Relaxed structures from a DFT study of the N vacancy at the threading screw (c-type) dislocation in GaN (P63mc)

They can include metastable forms and reference structures, such as a clean host or a free molecule. Learned potentials proposed many of the starting structures, and made any amorphous part.

The defect in the dipole's cell (Ga336N335, charge +1), relaxed in r2SCAN:
671
Lattice="17.5781 -19.2567 2.5678 20.6375 19.2567 -2.5087 0 0 10.3674" pbc="T T T"
N 16.968 10.53 -1.354
N 15.378 13.297 -1.419
N 20.139 10.551 -1.25
N 23.313 10.562 -1.302
N 24.891 13.332 -1.292
N 18.539 13.315 -1.207
N 21.715 13.326 -1.169
N 20.1 16.089 -0.965
N 23.281 16.097 -0.998
Ga 13.752 8.69 -0.93
Ga 26.521 8.734 -0.872
Ga 15.346 11.446 -0.821
Ga 15.348 5.943 -0.666
Ga 24.927 5.986 -0.66
Ga 16.944 8.697 -0.694
Ga 23.33 8.728 -0.662
Ga 24.922 11.481 -0.729
Ga 20.136 8.715 -0.602
Ga 18.534 11.459 -0.633
Ga 21.728 11.472 -0.602
Ga 16.925 14.211 -0.601
Ga 18.546 5.959 -0.512
Ga 21.738 5.975 -0.508
Ga 20.119 14.215 -0.476
Ga 23.315 14.225 -0.515
N 4.238 3.237 -0.252
Ga 16.96 3.209 -0.33
Ga 20.154 3.22 -0.276
Ga 23.339 3.238 -0.334
Ga 18.501 16.959 -0.266
Ga 21.692 16.966 -0.236
Ga 12.198 0.46 0.017
Ga 15.391 0.465 -0.01
Ga 18.58 0.468 0.004
Ga 21.761 0.479 0.015
Ga 24.929 0.506 -0.01
N 7.489 3.225 0.055
N 32.816 3.273 0.064
N 9.259 0.386 0.233
Ga 2.623 2.286 0.231
Ga 23.393 -2.267 0.381
Ga 5.822 2.284 0.35
Ga 34.442 2.253 0.411
N 28.26 -3.168 0.469
Ga 13.828 -2.28 0.483
N 9.052 5.943 0.495
N 31.234 5.982 0.536
Ga 26.576 -2.243 0.61
N 29.539 3.284 0.725
N 10.621 8.696 0.684
Ga 24.985 -5.022 0.775
N 8.944 -3.141 0.778
N 10.738 3.208 0.802
N 29.655 8.743 0.763
N 7.427 -5.921 0.925
Ga 12.244 -5.016 0.914
Ga 10.632 -2.24 0.939
Ga 9.048 2.381 0.867
Ga 7.393 5.027 0.868
Ga 32.924 5.124 0.918
Ga 31.293 2.817 1.03
N 12.223 5.937 0.963
N 28.034 6.005 0.96
N 13.795 8.69 1.025
Ga 26.57 -7.792 1.069
N 31.368 -3.169 1.102
Ga 8.987 7.772 1.141
N 26.477 8.748 1.083
N 15.391 11.436 1.132
Ga 10.651 -7.761 1.155
Ga 28.156 -5.009 1.169
N 24.894 11.504 1.226
N 5.806 -3.16 1.314
N 15.376 5.914 1.291
N 24.902 5.96 1.296
N 16.967 8.683 1.26
N 23.313 8.724 1.292
N 18.552 11.463 1.32
Ga 29.741 -7.8 1.427
Ga 9.061 -4.977 1.368
N 13.804 3.131 1.432
N 26.503 3.184 1.371
Ga 10.584 5.018 1.383
Ga 29.662 5.13 1.389
N 18.557 5.929 1.442
N 21.734 5.946 1.447
N 20.14 8.705 1.352
N 21.723 11.482 1.351
N 16.973 14.227 1.352
N 23.303 14.256 1.439
Ga 7.476 -7.763 1.509
N 34.501 -3.159 1.484
Ga 29.745 -2.19 1.505
Ga 12.165 7.779 1.525
N 20.133 14.239 1.477
N 16.979 3.161 1.627
N 23.342 3.183 1.623
Ga 28.101 7.842 1.575
Ga 13.758 10.527 1.628
Ga 31.325 -5.045 1.652
N 7.155 -0.369 1.66
N 32.774 -0.325 1.746
N 28.284 0.393 1.707
N 20.162 3.176 1.68
Ga 26.516 10.583 1.727
N 18.544 16.998 1.686
N 21.705 17.004 1.718
Ga 5.871 -5.026 1.785
N 1 -0.406 1.845
N 4.15 -0.388 1.802
Ga 26.515 5.067 1.85
Ga 15.349 7.775 1.828
Ga 15.37 13.25 1.812
Ga 7.391 -2.25 1.887
N 36.026 -0.401 1.9
N 15.419 0.392 1.946
Ga 28.113 2.314 1.917
Ga 13.754 5.022 1.86
Ga 24.925 7.819 1.862
Ga 16.951 10.521 1.876
Ga 23.33 10.564 1.928
Ga 24.923 13.326 1.936
N 29.582 -0.23 2.021
N 12.252 0.286 1.973
N 18.599 0.416 1.96
N 21.79 0.423 1.972
N 24.999 0.414 1.955
Ga 12.232 2.216 2.049
Ga 18.546 7.787 1.99
Ga 21.737 7.805 2.003
Ga 20.138 10.546 1.979
Ga 18.54 13.285 2.02
Ga 32.881 -2.267 2.077
Ga 16.953 5.037 2.092
Ga 23.335 5.06 2.095
Ga 21.729 13.304 2.059
Ga 4.24 -2.277 2.183
N 2.609 2.351 2.186
Ga 20.147 5.048 2.163
Ga 23.315 16.06 2.229
N 15.371 -16.034 2.327
N 18.594 -16.027 2.254
N 17.022 -2.337 2.279
N 20.217 -2.327 2.261
N 23.422 -2.324 2.339
Ga 8.8 0.342 2.307
Ga 15.385 2.285 2.313
Ga 24.94 2.313 2.296
N 5.798 2.379 2.299
Ga 20.122 16.041 2.263
N 13.839 -2.361 2.435
Ga 18.569 2.297 2.395
Ga 21.756 2.306 2.399
N 34.418 2.357 2.371
N 16.999 -13.29 2.516
N 20.208 -13.287 2.513
N 18.619 -5.069 2.486
N 21.817 -5.064 2.531
N 18.609 -10.549 2.612
N 17.016 -7.808 2.636
N 20.216 -7.807 2.617
N 15.423 -5.077 2.588
N 26.654 -2.341 2.587
Ga 2.587 0.461 2.584
Ga 5.708 0.474 2.581
N 13.814 -13.259 2.679
N 23.422 -13.294 2.688
N 15.412 -10.54 2.698
N 21.815 -10.549 2.682
N 23.416 -7.804 2.75
N 25.015 -5.054 2.73
Ga 17.011 -0.453 2.699
Ga 20.191 -0.446 2.702
Ga 23.381 -0.435 2.729
Ga 34.44 0.444 2.654
Ga 37.633 0.452 2.658
Ga 31.331 0.604 2.659
Ga 17.003 -16.98 2.805
N 13.816 -7.809 2.807
Ga 13.848 -0.458 2.751
Ga 26.581 -0.436 2.756
N 8.962 2.268 2.824
N 7.42 5.056 2.821
N 25.017 -10.557 2.909
N 12.205 -10.527 2.936
N 12.233 -5.087 2.866
N 10.678 -2.421 2.899
N 31.231 2.512 2.855
N 32.86 5.095 2.87
N 26.604 -7.806 3.025
Ga 18.621 -3.2 2.978
Ga 21.808 -3.192 3.012
Ga 4.197 3.21 2.974
Ga 15.427 -14.227 3.149
Ga 18.608 -14.224 3.066
Ga 21.792 -14.224 3.146
N 10.61 -7.764 3.113
N 28.204 -5.07 3.125
Ga 15.447 -3.206 3.069
Ga 10.716 -0.533 3.104
N 9.032 7.76 3.099
Ga 17.021 -11.468 3.249
Ga 20.204 -11.467 3.242
Ga 17.033 -5.955 3.207
Ga 20.213 -5.952 3.181
Ga 25.004 -3.174 3.181
Ga 18.618 -8.711 3.26
Ga 21.8 -8.71 3.32
Ga 23.394 -5.947 3.305
N 9.009 -4.986 3.329
Ga 7.375 3.176 3.267
N 10.628 4.966 3.345
N 29.629 5.069 3.341
Ga 23.385 -11.473 3.398
Ga 13.845 -11.435 3.414
Ga 15.438 -8.706 3.353
N 29.788 -7.806 3.384
Ga 13.856 -5.965 3.391
Ga 12.303 -3.234 3.367
N 29.922 -2.469 3.448
Ga 32.934 3.237 3.367
Ga 24.976 -8.719 3.53
N 7.431 -7.747 3.466
N 12.207 7.745 3.483
N 28.067 7.813 3.531
Ga 12.243 -8.687 3.588
Ga 26.559 -5.961 3.591
N 31.415 -5.088 3.6
N 13.794 10.519 3.584
Ga 10.654 -11.431 3.719
Ga 10.656 -5.922 3.735
N 5.84 -4.976 3.744
Ga 28.192 -3.244 3.681
Ga 8.98 5.918 3.719
N 26.486 10.574 3.682
N 7.425 -2.169 3.846
N 13.8 4.981 3.818
N 26.468 5.05 3.804
Ga 31.295 5.974 3.759
N 15.381 7.757 3.784
N 24.898 7.807 3.816
N 16.97 10.527 3.829
N 15.383 13.289 3.763
Ga 9.063 -8.676 3.919
Ga 28.152 -8.723 3.855
N 27.985 2.28 3.858
N 18.558 7.774 3.943
Ga 10.574 8.689 3.911
N 20.141 10.548 3.933
N 23.313 10.564 3.882
N 24.891 13.334 3.892
Ga 29.751 -5.978 4.01
Ga 9.077 -3.158 3.982
N 32.988 -2.247 4.029
N 12.244 2.174 3.994
Ga 10.566 3.133 3.995
Ga 29.629 3.262 4
N 16.973 5.007 4.046
N 23.312 5.038 4.048
N 21.729 7.793 3.956
Ga 29.702 8.738 3.992
N 18.548 13.306 3.974
N 21.718 13.324 4.014
N 4.247 -2.231 4.139
Ga 29.736 -0.695 4.114
N 20.147 5.024 4.116
Ga 7.475 -5.919 4.152
N 24.885 2.282 4.247
Ga 12.156 5.924 4.19
Ga 28.097 6 4.206
N 20.11 16.083 4.219
N 23.284 16.096 4.186
Ga 31.399 -3.304 4.341
N 15.388 2.244 4.267
N 18.567 2.263 4.35
Ga 13.752 8.688 4.254
Ga 26.515 8.744 4.315
N 21.737 2.273 4.353
Ga 15.348 11.441 4.363
Ga 5.891 -3.17 4.538
N 2.634 0.501 4.537
N 5.841 0.534 4.513
Ga 15.347 5.943 4.518
Ga 24.918 5.994 4.527
Ga 16.943 8.695 4.489
Ga 23.327 8.731 4.523
Ga 24.92 11.484 4.456
N 31.313 0.406 4.625
N 34.488 0.485 4.612
N 37.662 0.493 4.612
Ga 26.5 3.262 4.604
Ga 20.136 8.714 4.582
Ga 18.536 11.453 4.551
Ga 21.728 11.471 4.582
Ga 16.936 14.196 4.581
Ga 34.519 -3.23 4.699
N 13.779 -0.508 4.708
N 16.984 -0.491 4.654
N 20.168 -0.483 4.656
N 23.325 -0.48 4.682
N 26.411 -0.48 4.713
Ga 13.746 3.195 4.655
Ga 18.544 5.959 4.671
Ga 21.734 5.977 4.677
Ga 20.123 14.21 4.709
Ga 23.315 14.225 4.669
N 16.991 -16.916 4.762
N 18.605 -3.226 4.933
Ga 7.502 -0.401 4.899
Ga 28.013 0.512 4.931
N 4.242 3.238 4.932
Ga 16.958 3.209 4.854
Ga 20.148 3.222 4.908
Ga 23.327 3.243 4.851
Ga 18.51 16.95 4.915
Ga 21.697 16.965 4.948
N 18.6 -14.176 5.02
N 15.396 -3.229 5.025
N 21.811 -3.224 4.968
Ga 32.898 -0.516 5.038
Ga 4.25 -0.448 5.035
N 15.401 -14.18 5.104
N 21.797 -14.169 5.099
N 20.216 -5.964 5.136
N 25.019 -3.222 5.141
Ga 1.048 -0.462 5.074
Ga 36.078 -0.478 5.122
N 10.462 -0.404 5.085
N 17.005 -11.442 5.203
N 20.208 -11.44 5.195
N 18.611 -8.703 5.214
N 17.009 -5.964 5.162
Ga 12.198 0.461 5.201
Ga 15.388 0.466 5.174
Ga 18.574 0.469 5.188
Ga 21.744 0.48 5.2
Ga 24.884 0.511 5.184
N 7.491 3.225 5.239
N 15.407 -8.698 5.307
N 21.816 -8.707 5.274
N 13.798 -5.957 5.347
N 23.422 -5.968 5.261
N 12.167 -3.201 5.33
N 32.813 3.195 5.3
N 23.41 -11.454 5.352
N 13.808 -11.431 5.368
N 9.26 0.387 5.416
Ga 2.629 2.286 5.414
Ga 15.417 -16.061 5.547
Ga 18.597 -16.052 5.482
N 12.201 -8.692 5.544
N 25.015 -8.725 5.486
N 26.617 -5.97 5.55
Ga 17.012 -2.283 5.508
Ga 20.199 -2.28 5.488
Ga 5.824 2.284 5.534
N 28.24 -3.195 5.639
Ga 23.385 -2.268 5.563
Ga 34.477 2.245 5.603
Ga 17.017 -13.3 5.745
Ga 20.195 -13.297 5.742
N 10.611 -11.448 5.674
N 10.59 -5.927 5.694
Ga 18.615 -5.033 5.716
Ga 13.827 -2.28 5.667
N 9.052 5.942 5.679
N 31.241 5.966 5.712
Ga 18.611 -10.543 5.842
N 28.199 -8.736 5.812
Ga 20.208 -7.788 5.847
Ga 15.43 -5.033 5.819
Ga 21.801 -5.032 5.76
Ga 26.561 -2.253 5.791
Ga 13.854 -13.277 5.925
Ga 23.376 -13.307 5.914
Ga 15.434 -10.534 5.932
Ga 21.795 -10.546 5.912
N 9.02 -8.689 5.875
Ga 17.024 -7.785 5.867
Ga 31.273 2.149 5.92
N 29.644 3.185 5.938
N 10.62 8.692 5.867
N 29.662 8.733 5.948
Ga 13.837 -7.78 6.038
Ga 23.392 -7.792 5.978
N 29.792 -5.965 5.966
Ga 24.979 -5.027 5.958
N 8.944 -3.14 5.961
N 10.739 3.207 5.985
Ga 24.979 -10.562 6.137
N 7.427 -5.918 6.109
Ga 12.244 -5.015 6.098
Ga 10.632 -2.239 6.123
Ga 9.049 2.382 6.051
Ga 7.393 5.026 6.052
Ga 32.879 5.021 6.092
N 12.224 5.936 6.146
Ga 12.245 -10.526 6.166
N 28.083 5.957 6.159
N 13.795 8.686 6.209
Ga 10.651 -7.757 6.34
Ga 26.566 -7.798 6.252
Ga 28.145 -5.029 6.35
N 31.387 -3.18 6.275
Ga 8.986 7.769 6.325
N 26.492 8.731 6.27
N 15.393 11.427 6.316
N 16.968 8.679 6.444
N 24.899 11.498 6.411
N 5.807 -3.159 6.497
N 15.376 5.913 6.475
N 24.915 5.952 6.481
N 20.143 8.703 6.536
N 23.319 8.72 6.477
N 18.555 11.459 6.505
N 21.725 11.481 6.535
N 16.975 14.214 6.536
Ga 29.74 -7.805 6.611
Ga 9.061 -4.976 6.552
N 13.804 3.131 6.616
N 26.519 3.166 6.559
Ga 10.584 5.017 6.567
Ga 29.731 5.024 6.56
N 18.559 5.927 6.626
N 21.739 5.944 6.632
N 23.303 14.255 6.624
Ga 7.475 -7.759 6.694
N 34.524 -3.186 6.657
Ga 29.714 -2.274 6.662
Ga 12.165 7.777 6.709
N 20.132 14.239 6.662
Ga 31.329 -5.054 6.83
N 7.157 -0.368 6.845
N 16.979 3.16 6.811
N 23.347 3.18 6.808
Ga 28.119 7.809 6.756
Ga 13.758 10.523 6.813
N 28.243 0.346 6.91
N 20.164 3.175 6.864
Ga 26.522 10.572 6.91
N 18.528 16.996 6.87
N 21.699 17.005 6.902
Ga 5.871 -5.024 6.97
N 1.013 -0.407 7.03
N 4.155 -0.388 6.986
N 32.915 -0.405 6.993
Ga 13.754 5.021 7.044
Ga 26.536 5.053 7.029
Ga 15.35 7.774 7.012
Ga 24.933 7.812 7.046
Ga 15.372 13.239 6.995
Ga 7.392 -2.249 7.071
N 36.065 -0.413 7.084
N 15.418 0.391 7.13
N 18.597 0.415 7.144
N 24.985 0.412 7.146
Ga 28.151 2.286 7.066
Ga 16.953 10.517 7.061
Ga 23.333 10.562 7.112
Ga 24.924 13.323 7.12
N 29.514 -0.34 7.188
N 12.252 0.285 7.157
N 21.785 0.423 7.158
Ga 12.232 2.215 7.234
Ga 18.548 7.785 7.174
Ga 21.741 7.803 7.187
Ga 20.141 10.543 7.164
Ga 18.541 13.28 7.205
Ga 21.728 13.304 7.244
Ga 32.91 -2.328 7.283
Ga 16.954 5.036 7.276
Ga 20.15 5.048 7.347
Ga 23.342 5.058 7.279
N 18.603 -16.024 7.437
Ga 4.242 -2.277 7.367
N 20.214 -2.327 7.445
N 2.613 2.351 7.371
Ga 20.114 16.044 7.446
Ga 23.311 16.061 7.413
N 15.39 -16.031 7.505
N 17.021 -2.338 7.463
N 23.416 -2.325 7.523
Ga 8.802 0.343 7.491
Ga 15.385 2.285 7.497
Ga 24.948 2.311 7.482
N 5.8 2.38 7.484
N 13.839 -2.362 7.619
Ga 18.57 2.297 7.579
Ga 21.759 2.306 7.583
N 34.447 2.334 7.562
N 16.998 -13.29 7.7
N 20.208 -13.287 7.696
N 18.617 -5.071 7.67
N 21.814 -5.065 7.714
N 18.608 -10.549 7.796
N 17.013 -7.811 7.82
N 20.214 -7.808 7.801
N 15.421 -5.079 7.772
N 26.641 -2.35 7.768
Ga 37.649 0.449 7.844
Ga 2.593 0.461 7.769
Ga 5.711 0.474 7.765
N 13.791 -13.292 7.878
N 23.422 -13.295 7.872
N 15.404 -10.55 7.885
N 21.815 -10.55 7.866
N 23.414 -7.806 7.933
N 25.009 -5.058 7.914
Ga 13.848 -0.459 7.936
Ga 17.011 -0.454 7.883
Ga 20.189 -0.447 7.887
Ga 23.376 -0.437 7.916
Ga 26.576 -0.44 7.934
Ga 34.489 0.426 7.853
Ga 17.016 -16.978 7.989
N 13.814 -7.812 7.991
Ga 31.429 0.366 7.973
N 8.963 2.269 8.008
N 31.252 2.255 7.992
N 7.421 5.057 8.005
N 32.844 5.054 8.046
N 25.015 -10.56 8.093
N 12.203 -10.534 8.121
N 12.233 -5.088 8.05
N 10.678 -2.422 8.083
Ga 18.608 -14.223 8.25
N 26.599 -7.815 8.208
Ga 18.619 -3.201 8.162
Ga 21.804 -3.193 8.196
Ga 4.199 3.211 8.158
Ga 15.423 -14.229 8.333
Ga 21.792 -14.224 8.33
N 10.611 -7.767 8.297
N 28.189 -5.093 8.308
Ga 15.446 -3.208 8.253
Ga 10.716 -0.534 8.289
N 9.032 7.761 8.283
Ga 17.019 -11.47 8.433
Ga 20.203 -11.467 8.426
Ga 18.616 -8.712 8.444
Ga 17.03 -5.958 8.391
Ga 20.21 -5.953 8.365
Ga 24.995 -3.178 8.364
Ga 32.87 3.172 8.445
Ga 15.434 -8.713 8.537
Ga 21.798 -8.711 8.504
Ga 23.389 -5.95 8.489
N 9.009 -4.988 8.513
Ga 7.376 3.177 8.451
N 10.629 4.967 8.529
N 29.66 5.004 8.52
Ga 13.832 -11.461 8.597
Ga 23.384 -11.474 8.582
N 29.785 -7.816 8.567
Ga 13.855 -5.968 8.575
Ga 12.302 -3.236 8.551
N 29.896 -2.572 8.596
Ga 24.972 -8.723 8.714
N 7.434 -7.751 8.651
N 12.207 7.746 8.667
N 28.077 7.792 8.711
Ga 12.242 -8.694 8.772
Ga 26.548 -5.974 8.778
N 31.414 -5.118 8.779
N 13.793 10.522 8.769
Ga 10.657 -11.456 8.9
Ga 10.655 -5.925 8.919
N 5.841 -4.977 8.927
Ga 28.156 -3.274 8.873
Ga 8.98 5.92 8.903
Ga 31.298 5.951 8.935
N 26.489 10.566 8.865
Ga 28.149 -8.728 9.039
N 7.423 -2.17 9.03
N 28.01 2.244 9.028
N 13.801 4.981 9.002
N 26.479 5.033 8.983
N 15.381 7.758 8.968
N 24.903 7.799 9
Ga 9.065 -8.685 9.103
Ga 29.686 3.172 9.127
N 18.558 7.775 9.127
N 21.731 7.792 9.14
Ga 10.574 8.691 9.095
Ga 29.745 -5.991 9.191
Ga 9.076 -3.159 9.166
N 32.974 -2.317 9.228
Ga 29.754 -0.795 9.185
N 12.245 2.174 9.178
Ga 10.567 3.134 9.179
N 16.974 5.007 9.23
N 23.318 5.034 9.231
Ga 29.704 8.729 9.172
Ga 7.475 -5.923 9.336
N 4.244 -2.231 9.323
N 20.149 5.023 9.3
N 24.903 2.279 9.432
Ga 12.157 5.925 9.374
Ga 28.113 5.972 9.369
Ga 31.378 -3.349 9.536
N 15.39 2.244 9.451
N 18.57 2.262 9.534
N 21.746 2.272 9.537
Ga 5.888 -3.171 9.722
N 2.622 0.5 9.723
N 5.836 0.534 9.698
N 16.988 -0.49 9.838
N 20.178 -0.482 9.841
N 34.405 0.476 9.811
N 37.629 0.487 9.801
Ga 13.748 3.195 9.839
Ga 26.528 3.247 9.779
N 16.999 -16.918 9.947
Ga 34.515 -3.245 9.896
N 13.781 -0.508 9.892
N 23.354 -0.477 9.87
N 26.49 -0.468 9.894
N 18.608 -3.225 10.117
Ga 32.743 -0.514 10.106
Ga 7.499 -0.402 10.083
Ga 28.108 0.526 10.109
N 18.601 -14.176 10.204
N 15.397 -3.23 10.209
N 21.817 -3.222 10.153
Ga 4.243 -0.448 10.219
N 15.404 -14.186 10.289
N 21.799 -14.168 10.283
N 17.009 -5.965 10.345
N 20.217 -5.964 10.32
N 25.032 -3.215 10.326
Ga 1.031 -0.461 10.258
Ga 36.032 -0.481 10.311
N 10.461 -0.405 10.27
N 17.005 -11.443 10.387
N 20.208 -11.439 10.379
N 18.611 -8.703 10.398
N 23.425 -5.964 10.445
N 23.411 -11.452 10.536
N 15.406 -8.703 10.491
N 21.817 -8.706 10.459
N 13.798 -5.959 10.531
N 12.168 -3.202 10.514
N 13.803 -11.446 10.551
Ga 15.42 -16.064 10.735
Ga 18.6 -16.052 10.665
N 12.2 -8.698 10.728
N 25.018 -8.722 10.671
N 26.624 -5.961 10.737
Ga 17.013 -2.283 10.691
Ga 20.203 -2.279 10.672
Ga 17.016 -13.301 10.928
Ga 20.195 -13.296 10.925
N 10.612 -11.466 10.859
N 10.59 -5.93 10.878
Ga 18.616 -5.033 10.899
Ga 21.803 -5.03 10.944
Ga 18.611 -10.543 11.026
N 28.2 -8.734 10.997
Ga 20.208 -7.787 11.031
Ga 15.43 -5.034 11.002
Ga 13.839 -13.301 11.086
Ga 23.377 -13.305 11.098
Ga 15.429 -10.541 11.111
Ga 21.795 -10.545 11.095
N 9.021 -8.696 11.059
Ga 17.023 -7.787 11.05
N 29.793 -5.961 11.149
Ga 13.836 -7.783 11.221
Ga 23.393 -7.789 11.163
Ga 24.98 -10.559 11.321
Ga 12.243 -10.535 11.346
